Relaxed surfaces of Sc5As3 (Pnma)

Miller indices refer to the conventional cell with roughly a = 10.7 Å, b = 8.2 Å, c = 7.2 Å. A slab's termination, or an adsorbate's site, needn't be the most stable one. Unless it was free, the lattice is the bulk crystal's, which may come from another functional.

A (011) slab with Sc10 beyond the crystal's formula (As42Sc80), relaxed in r2SCAN:
122
Lattice="10.7509 0 0 0 21.7899 0 0 0 24.9421" pbc="T T F"
As 3.519 3.787 7.552
As 1.837 20.207 7.573
Sc 2.29 1.135 7.723
Sc 3.172 6.412 7.682
Sc 2.12 11.644 7.833
Sc 3.029 17.645 7.76
As 5.587 18.179 7.84
As 10.568 1.895 7.908
As 5.597 7.34 7.863
Sc 5.36 1.953 8.195
Sc 0.151 7.57 8.22
Sc 5.142 12.963 8.166
Sc 0.004 18.284 8.153
Sc 0.782 4.348 8.296
Sc 4.726 9.81 8.32
Sc 0.772 15.131 8.313
Sc 4.571 20.609 8.334
Sc 6.063 4.914 8.928
Sc 10.085 21.257 8.917
Sc 6.191 15.853 9.024
Sc 9.974 10.451 9.107
As 7.193 0.227 9.418
Sc 8.589 2.836 9.35
As 8.991 5.725 9.379
Sc 7.56 8.283 9.36
As 7.137 11.165 9.359
Sc 8.632 13.688 9.421
As 8.934 16.566 9.428
Sc 7.527 19.145 9.354
As 3.524 1.008 10.143
As 1.889 6.473 10.109
As 3.52 11.892 10.121
As 1.828 17.328 10.117
Sc 2.19 9.38 10.249
Sc 3.141 3.875 10.309
Sc 3.158 14.769 10.281
Sc 2.238 20.182 10.325
Sc 0.784 12.735 10.387
Sc 0.75 1.869 10.546
Sc 4.588 7.313 10.487
Sc 4.613 18.201 10.515
Sc 6.124 2.42 11.112
Sc 10.028 7.937 11.109
Sc 6.073 13.328 11.063
Sc 10.026 18.757 11.074
Sc 0.066 4.739 11.254
Sc 5.313 10.141 11.284
Sc 0.05 15.511 11.256
Sc 5.329 21.039 11.289
As 5.203 4.937 11.557
As 5.188 15.844 11.604
As 0.187 21.269 11.567
As 0.228 10.45 11.676
Sc 7.775 5.397 11.915
Sc 8.37 10.841 11.945
Sc 8.372 21.713 11.948
Sc 7.784 16.274 11.986
As 8.917 2.792 12.069
As 7.226 8.243 12.08
As 8.852 13.688 12.135
As 7.232 19.143 12.093
As 3.519 8.724 12.849
As 1.899 14.18 12.807
As 1.834 3.286 12.873
As 3.525 19.625 12.862
Sc 2.976 0.681 13.027
Sc 2.379 6.155 12.994
Sc 2.967 11.593 12.956
Sc 2.381 17.026 12.997
As 5.563 12.024 13.338
As 10.523 17.417 13.267
As 5.548 1.141 13.385
As 10.564 6.599 13.375
Sc 10.685 1.338 13.689
Sc 5.422 6.828 13.653
Sc 10.7 12.357 13.686
Sc 5.438 17.726 13.658
Sc 4.627 3.658 13.83
Sc 0.723 19.931 13.833
Sc 0.724 9.111 13.868
Sc 4.678 14.54 13.879
Sc 10.001 4.209 14.396
Sc 6.138 9.666 14.427
Sc 6.163 20.554 14.455
Sc 7.61 2.203 14.633
Sc 8.513 7.686 14.617
Sc 9.967 15.133 14.555
Sc 7.593 13.099 14.661
Sc 8.561 18.488 14.693
As 7.227 5.07 14.799
As 8.922 10.539 14.825
As 7.231 15.976 14.821
As 8.862 21.394 14.833
As 3.558 5.851 15.524
As 1.817 11.302 15.514
Sc 2.119 14.18 15.521
As 1.76 0.352 15.563
Sc 2.162 3.242 15.592
Sc 3.223 8.722 15.588
As 3.614 16.703 15.583
Sc 3.191 19.585 15.582
Sc 0.777 17.417 15.835
Sc 4.56 12.015 15.918
Sc 4.688 1.164 16.015
Sc 0.666 6.611 16.025
Sc 9.969 1.729 16.646
Sc 6.18 7.258 16.608
Sc 9.979 12.737 16.629
Sc 6.025 18.058 16.622
Sc 5.391 4.125 16.747
Sc 10.6 20.298 16.722
Sc 10.747 9.584 16.79
Sc 5.608 14.905 16.776
As 0.183 4.182 17.034
As 5.164 9.689 17.102
Sc 8.631 16.223 17.109
As 5.154 20.528 17.08
Sc 8.461 4.943 17.219
Sc 7.722 10.223 17.182
Sc 7.579 21.455 17.261
As 7.232 2.291 17.391
As 8.914 7.66 17.369

A (011) slab with As2Sc10 beyond the crystal's formula (As32Sc60), relaxed in r2SCAN:
92
Lattice="10.7509 0 0 0 10.8949 0 0 0 30.353" pbc="T T F"
As 1.801 9.297 7.556
Sc 2.995 6.748 7.735
Sc 2.148 1.02 7.825
As 5.554 7.304 7.84
Sc 5.269 2.019 8.182
Sc 10.709 7.421 8.167
Sc 4.554 9.767 8.307
Sc 0.725 4.307 8.354
Sc 6.202 4.972 8.995
Sc 10.082 10.402 8.976
As 7.174 0.267 9.365
Sc 8.639 2.795 9.406
Sc 7.503 8.298 9.352
As 8.918 5.699 9.453
As 3.539 1.011 10.136
As 1.814 6.451 10.121
Sc 3.154 3.879 10.285
Sc 2.207 9.325 10.322
Sc 0.76 1.867 10.449
Sc 4.583 7.326 10.493
Sc 6.09 2.451 11.067
Sc 9.998 7.884 11.099
Sc 0.039 4.657 11.277
Sc 5.339 10.151 11.269
As 5.202 4.976 11.559
As 0.153 10.402 11.569
Sc 7.782 5.382 11.996
Sc 8.341 10.85 11.954
As 8.863 2.796 12.13
As 7.236 8.255 12.101
As 1.854 3.286 12.863
Sc 2.358 6.18 12.948
As 3.531 8.737 12.866
Sc 3.015 0.728 12.958
As 5.609 1.129 13.338
As 10.516 6.574 13.35
Sc 10.705 1.376 13.661
Sc 5.424 6.825 13.677
Sc 4.612 3.635 13.77
Sc 0.761 9.088 13.777
Sc 9.989 4.216 14.447
Sc 6.133 9.665 14.442
Sc 7.599 2.248 14.664
Sc 8.521 7.702 14.661
As 7.233 5.096 14.895
As 8.896 10.538 14.888
As 1.855 0.357 15.465
As 3.517 5.799 15.458
Sc 2.229 3.192 15.692
Sc 3.152 8.647 15.689
Sc 4.618 1.23 15.911
Sc 0.762 6.679 15.906
Sc 9.99 1.807 16.576
Sc 6.139 7.26 16.583
Sc 5.327 4.07 16.676
Sc 0.046 9.519 16.691
As 0.235 4.321 17.003
As 5.142 9.766 17.015
Sc 8.393 4.715 17.405
Sc 7.736 10.167 17.395
As 7.22 2.158 17.487
As 8.897 7.608 17.49
As 1.888 8.099 18.223
As 3.515 2.64 18.252
Sc 2.409 0.045 18.399
Sc 2.969 5.513 18.357
As 10.597 0.493 18.784
As 5.549 5.919 18.794
Sc 5.412 0.744 19.084
Sc 10.712 6.238 19.076
Sc 0.752 3.011 19.254
Sc 4.661 8.444 19.286
Sc 6.168 3.569 19.86
Sc 9.991 9.028 19.904
Sc 8.544 1.57 20.031
Sc 7.597 7.016 20.068
As 8.937 4.443 20.232
As 7.212 9.884 20.217
As 1.833 5.196 20.9
Sc 2.111 8.1 20.947
Sc 3.248 2.597 21.001
As 3.577 10.627 20.988
Sc 0.669 0.493 21.377
Sc 4.549 5.923 21.358
Sc 6.197 1.128 22.046
Sc 10.026 6.588 21.999
Sc 0.042 3.474 22.186
Sc 5.482 8.876 22.171
As 5.197 3.591 22.513
Sc 8.602 9.875 22.528
Sc 7.755 4.147 22.618
As 8.95 1.598 22.797

A (011) slab with As4Sc4 beyond the crystal's formula (As52Sc84), relaxed in r2SCAN:
136
Lattice="10.8949 0 0 0 21.5018 0 0 0 26.6372" pbc="T T F"
As 2.859 1.919 7.69
As 8.306 3.461 7.686
Sc 5.516 2.645 7.77
Sc 0.07 2.729 7.77
As 3.248 8.873 8.4
As 8.697 18.009 8.39
As 3.252 19.506 8.446
As 8.697 7.373 8.454
Sc 0.54 7.687 8.591
Sc 5.988 8.486 8.556
Sc 0.542 18.394 8.551
Sc 5.989 19.192 8.587
As 6.632 0.236 8.734
As 1.182 5.141 8.733
As 6.71 10.971 8.741
As 1.265 15.91 8.737
Sc 1.433 0 8.971
Sc 6.876 5.378 8.968
Sc 1.381 10.726 9.003
Sc 6.834 16.152 9.002
Sc 3.684 6.141 9.114
Sc 9.138 20.743 9.103
Sc 9.133 9.987 9.18
Sc 3.692 16.889 9.171
Sc 4.191 0.54 9.739
Sc 9.634 4.844 9.73
Sc 4.285 11.415 9.759
Sc 9.737 15.458 9.77
Sc 7.829 2.232 10.124
Sc 2.38 3.148 10.13
As 10.493 12.545 10.244
Sc 7.641 12.94 10.201
Sc 2.193 13.938 10.19
As 5.053 14.328 10.241
As 10.633 1.82 10.299
As 5.183 3.559 10.297
As 5.836 7.218 10.962
As 0.407 8.921 10.997
As 5.862 17.958 10.993
As 0.395 19.661 10.956
Sc 8.698 18.382 11.14
Sc 8.667 7.667 11.21
Sc 3.232 8.495 11.16
Sc 3.24 19.213 11.192
Sc 1.272 6.116 11.369
Sc 6.675 10.035 11.387
Sc 1.232 16.854 11.381
Sc 6.72 20.75 11.367
Sc 1.772 11.478 11.941
Sc 7.232 15.4 11.948
Sc 1.806 0.722 11.991
Sc 7.246 4.661 11.982
Sc 4.084 5.42 12.126
Sc 9.515 10.7 12.148
Sc 4.085 16.176 12.131
Sc 9.549 21.458 12.113
As 9.776 5.596 12.4
As 4.285 10.572 12.388
As 9.739 16.316 12.402
As 4.329 21.282 12.41
Sc 4.726 2.373 12.814
Sc 10.173 3.012 12.813
Sc 4.756 13.129 12.774
Sc 10.196 13.747 12.775
As 7.613 1.838 12.885
As 2.152 3.533 12.904
As 7.587 12.596 12.925
As 2.152 14.284 12.906
As 2.665 7.218 13.733
As 2.665 17.969 13.732
As 8.125 19.657 13.712
Sc 5.539 7.739 13.824
Sc 0.091 8.378 13.823
As 8.099 8.912 13.753
Sc 5.516 18.506 13.863
Sc 0.062 19.124 13.863
As 0.533 0.179 14.25
As 5.936 5.155 14.237
As 0.488 10.971 14.228
As 5.973 15.937 14.235
Sc 6.197 0.051 14.489
Sc 0.733 5.331 14.511
Sc 6.163 10.795 14.525
Sc 0.732 16.076 14.506
Sc 3.011 10.029 14.646
Sc 8.466 6.09 14.655
Sc 8.48 16.853 14.69
Sc 3.045 20.774 14.696
Sc 9.037 0.715 15.251
Sc 3.545 4.635 15.268
Sc 8.992 11.503 15.27
Sc 3.585 15.398 15.256
Sc 7.045 3.084 15.428
Sc 1.577 13.039 15.445
Sc 1.585 2.256 15.478
Sc 7.014 13.871 15.498
As 4.41 1.83 15.64
As 9.85 14.295 15.644
As 9.876 3.533 15.675
As 4.423 12.592 15.681
As 10.529 7.192 16.34
As 5.079 8.931 16.338
As 10.659 17.924 16.396
Sc 2.624 18.314 16.447
Sc 8.071 19.313 16.436
As 5.219 19.707 16.394
Sc 2.437 7.603 16.507
Sc 7.883 8.519 16.513
Sc 6.078 5.907 16.908
Sc 0.626 10.211 16.899
Sc 5.975 16.794 16.867
Sc 0.533 20.837 16.878
Sc 6.579 0.763 17.457
Sc 1.133 4.61 17.523
Sc 6.574 11.51 17.534
Sc 1.126 15.364 17.467
Sc 3.437 0.025 17.634
Sc 8.878 16.101 17.635
Sc 8.837 5.373 17.669
Sc 3.384 10.751 17.666
As 3.635 5.61 17.905
As 9.08 10.515 17.903
As 3.553 16.343 17.9
As 9.002 21.282 17.896
Sc 4.277 3.064 18.046
Sc 9.723 13.061 18.05
Sc 9.724 2.265 18.081
Sc 4.276 13.859 18.086
As 1.57 1.878 18.237
As 7.015 3.378 18.183
As 1.565 12.747 18.191
As 7.015 14.244 18.247
Sc 4.747 8.022 18.867
Sc 10.196 8.106 18.867
As 1.958 8.832 18.947
As 7.406 7.29 18.951

A (011) slab with Sc2 beyond the crystal's formula (As24Sc42), relaxed in r2SCAN:
66
Lattice="10.7509 0 0 0 10.8949 0 0 0 26.6372" pbc="T T F"
Sc 8.119 10.774 7.904
As 1.891 3.246 8.398
As 3.455 8.711 8.429
Sc 3.131 0.571 8.605
As 5.722 1.207 8.637
Sc 2.296 5.968 8.557
As 10.555 6.718 8.747
Sc 10.743 1.394 9
Sc 5.352 6.854 8.977
Sc 4.617 3.661 9.133
Sc 0.755 9.155 9.115
Sc 10.074 4.291 9.718
Sc 5.964 9.675 9.83
Sc 8.513 7.746 10.089
Sc 7.617 2.259 10.198
As 7.179 5.086 10.227
As 8.936 10.533 10.383
As 1.809 0.408 10.973
As 3.535 5.846 10.967
Sc 2.269 3.238 11.151
Sc 3.103 8.68 11.181
Sc 4.647 1.255 11.33
Sc 0.724 6.699 11.372
Sc 6.099 7.239 11.944
Sc 10.027 1.786 12.002
Sc 5.336 4.062 12.109
Sc 0.061 9.537 12.152
As 0.176 4.304 12.357
As 5.145 9.773 12.444
Sc 8.358 4.747 12.781
Sc 7.727 10.173 12.834
As 7.223 2.152 12.931
As 8.909 7.594 12.878
As 3.528 2.665 13.706
Sc 3.024 5.539 13.803
As 1.842 8.119 13.759
Sc 2.393 0.07 13.856
As 5.606 5.939 14.193
As 10.575 0.513 14.28
Sc 5.415 0.755 14.528
Sc 10.69 6.175 14.485
Sc 0.724 3.031 14.635
Sc 4.652 8.473 14.694
Sc 6.104 3.562 15.307
Sc 10.026 9.013 15.265
Sc 8.482 1.58 15.487
Sc 7.648 7.033 15.456
As 8.942 4.409 15.664
As 7.216 9.866 15.67
As 1.815 5.179 16.254
Sc 3.134 2.558 16.439
As 3.572 10.626 16.41
Sc 2.237 7.967 16.549
Sc 4.787 6.037 16.807
Sc 0.677 0.526 16.919
Sc 6.134 1.156 17.504
Sc 9.996 6.558 17.522
Sc 0.008 3.423 17.638
Sc 5.399 8.858 17.66
As 0.196 8.995 17.89
As 5.029 3.61 18
Sc 7.62 4.246 18.032
Sc 8.455 9.744 18.08
As 8.86 1.571 18.239
As 7.296 7.001 18.208
Sc 2.631 4.938 18.733

A (011) slab with Sc10 beyond the crystal's formula (As42Sc80), relaxed in r2SCAN:
122
Lattice="10.8949 0 0 0 21.5018 0 0 0 24.9421" pbc="T T F"
As 9.225 19.639 7.516
As 3.786 7.259 7.58
Sc 0.953 19.272 7.639
Sc 6.4 7.635 7.724
Sc 6.707 18.429 7.729
As 1.853 0.212 7.812
As 7.288 15.882 7.845
As 7.322 5.198 7.851
Sc 1.316 8.512 7.901
Sc 7.377 21.494 8.124
Sc 1.924 5.414 8.181
Sc 2.019 16.21 8.201
Sc 9.752 6.158 8.346
Sc 7.505 10.658 8.254
Sc 9.74 16.887 8.276
Sc 4.288 20.746 8.295
Sc 4.329 9.998 8.381
Sc 10.334 0.676 8.904
Sc 4.896 4.71 8.913
Sc 4.972 15.267 9.042
Sc 10.471 11.496 9.1
Sc 2.785 2.168 9.325
Sc 8.242 3.231 9.344
As 5.651 1.828 9.377
As 0.203 3.569 9.412
Sc 2.802 12.846 9.431
Sc 8.292 13.953 9.366
As 0.272 14.333 9.372
As 5.728 12.521 9.453
As 0.991 17.997 10.064
As 6.43 19.646 10.089
As 1.018 7.195 10.18
As 6.452 8.897 10.153
Sc 3.859 7.63 10.337
Sc 9.368 8.572 10.304
Sc 3.88 18.317 10.27
Sc 9.287 19.257 10.268
Sc 1.847 20.702 10.437
Sc 7.305 6.196 10.487
Sc 1.869 10.036 10.515
Sc 7.31 16.865 10.51
Sc 7.863 0.732 11.051
Sc 2.4 4.643 11.115
Sc 7.92 11.469 11.132
Sc 2.467 15.387 11.085
Sc 10.162 16.179 11.233
Sc 4.662 21.441 11.231
Sc 10.125 5.435 11.306
Sc 4.7 10.717 11.32
As 4.928 5.543 11.538
As 10.376 21.291 11.539
As 4.965 16.317 11.625
As 10.425 10.556 11.679
Sc 10.788 2.361 11.925
Sc 5.362 2.978 11.922
Sc 10.861 13.149 11.964
Sc 5.408 13.726 12.004
As 2.772 1.85 12.053
As 8.229 3.506 12.079
As 8.256 14.285 12.102
As 2.815 12.635 12.153
As 8.716 17.968 12.84
As 3.263 19.618 12.789
As 8.744 7.245 12.863
As 3.306 8.901 12.889
Sc 0.669 18.527 12.938
Sc 0.715 7.773 13.02
Sc 6.185 8.39 13.017
Sc 6.111 19.103 12.978
As 6.547 0.195 13.263
As 1.113 15.936 13.317
As 1.15 5.208 13.404
As 6.597 10.961 13.403
Sc 1.378 0.034 13.622
Sc 6.848 5.315 13.636
Sc 1.416 10.811 13.711
Sc 6.811 16.074 13.709
Sc 3.678 6.108 13.827
Sc 9.052 20.784 13.81
Sc 9.109 10.019 13.891
Sc 3.611 16.866 13.857
Sc 4.209 0.715 14.427
Sc 9.663 15.388 14.432
Sc 9.667 4.555 14.455
Sc 4.231 11.551 14.505
Sc 7.605 2.179 14.638
Sc 2.219 3.121 14.605
Sc 7.685 12.995 14.674
Sc 2.197 13.936 14.672
As 10.521 1.854 14.789
As 5.06 3.556 14.762
As 10.542 12.606 14.854
As 5.086 14.256 14.879
As 5.875 7.182 15.53
Sc 3.276 19.406 15.511
As 0.35 19.732 15.489
Sc 8.731 7.52 15.598
Sc 3.293 8.583 15.617
As 0.427 8.923 15.566
As 5.806 17.92 15.57
Sc 8.681 18.3 15.576
Sc 6.502 20.757 15.842
Sc 1.105 16.986 15.9
Sc 1.181 6.041 16.029
Sc 6.639 10.075 16.039
Sc 1.748 0.753 16.561
Sc 7.22 4.592 16.596
Sc 1.79 11.507 16.647
Sc 9.468 0.093 16.688
Sc 7.233 15.366 16.666
Sc 4.059 16.043 16.741
Sc 4.153 5.337 16.761
Sc 9.596 10.759 16.818
Sc 4.762 2.238 17.041
As 9.651 5.552 17.091
As 4.224 10.539 17.13
As 9.684 16.371 17.097
Sc 10.573 3.116 17.218
Sc 10.265 13.824 17.213
Sc 5.125 12.981 17.303
As 2.291 3.492 17.362
As 7.747 12.614 17.426
